Relaxed structures from a DFT study of the aqueous cleavage of the Si-O bond of SiF3-OSi(OH)3 (a cluster model of SiO2) by OH⁻; 3 further explicit waters

They can include metastable forms and fragments. Learned potentials proposed many of the starting structures.

The reactants' complex (3 F, 10 H, 8 O and 2 Si atoms, charge -1, singlet), relaxed in B3LYP-D4 in a continuum of water:
23
pbc="F F F"
O -0.008 1.066 -2.428
Si 0.412 0.957 -0.845
O 1.028 2.434 -0.493
O 1.296 -0.292 -0.437
O -1.054 0.862 0.008
Si -1.975 -0.068 0.876
F -2.918 -1.002 0.001
F -2.946 0.788 1.798
F -1.186 -1.043 1.852
O 0.267 -2.591 -1.178
O -1.176 -1.318 -3.115
O 1.79 2.445 2.136
O 2.021 -0.277 2.087
H -2.114 -1.296 -2.871
H 1.331 2.539 0.445
H -0.229 -2.949 -0.427
H 0.689 -1.738 -0.841
H -0.743 -1.875 -2.417
H -0.446 0.252 -2.784
H 1.869 1.461 2.244
H 1.038 2.7 2.692
H 1.741 -0.339 1.117
H 1.312 -0.717 2.579

The products' complex (3 F, 10 H, 8 O and 2 Si atoms, charge -1, singlet), relaxed in B3LYP-D4 in a continuum of water:
23
pbc="F F F"
O -0.329 -1.494 2.01
Si -1.617 -0.907 1.201
O -2.912 -1.71 1.797
O -1.443 -1.229 -0.407
O -1.893 0.682 1.43
Si 2.254 -0.281 -0.643
F 3.446 0.79 -0.081
F 1.097 -1.442 -1.201
F 3.343 -0.953 -1.667
O 2.058 -0.927 0.896
O 1.334 0.993 -1.177
O 0.047 2.429 0.789
O -1.149 0.773 -2.316
H 0.571 -1.328 1.626
H -3.774 -1.268 1.802
H -0.54 -1.47 -0.715
H 0.572 1.999 0.072
H 0.497 0.802 -1.665
H 2.614 -0.501 1.566
H -0.293 3.248 0.398
H -1.195 1.343 1.168
H -1.474 0.088 -1.691
H -1.213 0.361 -3.191

An intermediate (3 F, 10 H, 8 O and 2 Si atoms, charge -1, singlet), relaxed in B3LYP-D4 in a continuum of water:
23
pbc="F F F"
O 1.94 0.025 0.642
Si 0.555 0.374 1.444
O 0.739 1.818 2.181
O 0.233 -0.7 2.635
O -0.69 0.4 0.401
Si -1.284 0.24 -1.121
F -0.942 1.896 -1.501
F -1.7 -1.406 -0.86
F -2.872 0.572 -1.324
O -0.316 -0.263 -2.389
O -0.895 -2.83 1.348
O 1.73 -1.832 -1.333
O 0.392 3.63 0.172
H 1.913 -0.695 -0.04
H 0.689 2.581 1.551
H -0.182 -1.538 2.308
H -1.242 -2.371 0.554
H -1.673 -3.228 1.768
H 0.118 0.463 -2.863
H 1.36 -2.669 -1.012
H 0.993 -1.397 -1.819
H 1.215 3.878 -0.276
H -0.08 3.054 -0.467

An intermediate (3 F, 10 H, 8 O and 2 Si atoms, charge -1, singlet), relaxed in B3LYP-D4 in a continuum of water:
23
pbc="F F F"
O -2.426 -1.836 -0.276
Si -1.261 -1.462 0.836
O -0.016 -2.52 0.755
O -1.859 -1.749 2.345
O -0.793 0.058 0.624
Si -0.911 1.326 -0.546
F -2.348 0.711 -1.247
F -0.912 2.647 -1.628
F -1.791 2.288 0.549
O 0.661 2.155 0.271
O 1.86 -1.349 -0.803
O 0.159 0.462 -1.616
O 2.554 0.503 1.056
H -2.643 -1.064 -0.835
H 0.727 -2.241 0.163
H -2.708 -1.34 2.568
H 0.417 2.691 1.043
H 2.38 -1.74 -1.519
H 2.479 -0.232 0.398
H 1.245 -0.67 -1.22
H 0.361 0.959 -2.421
H 1.389 1.525 0.579
H 3.437 0.88 0.923
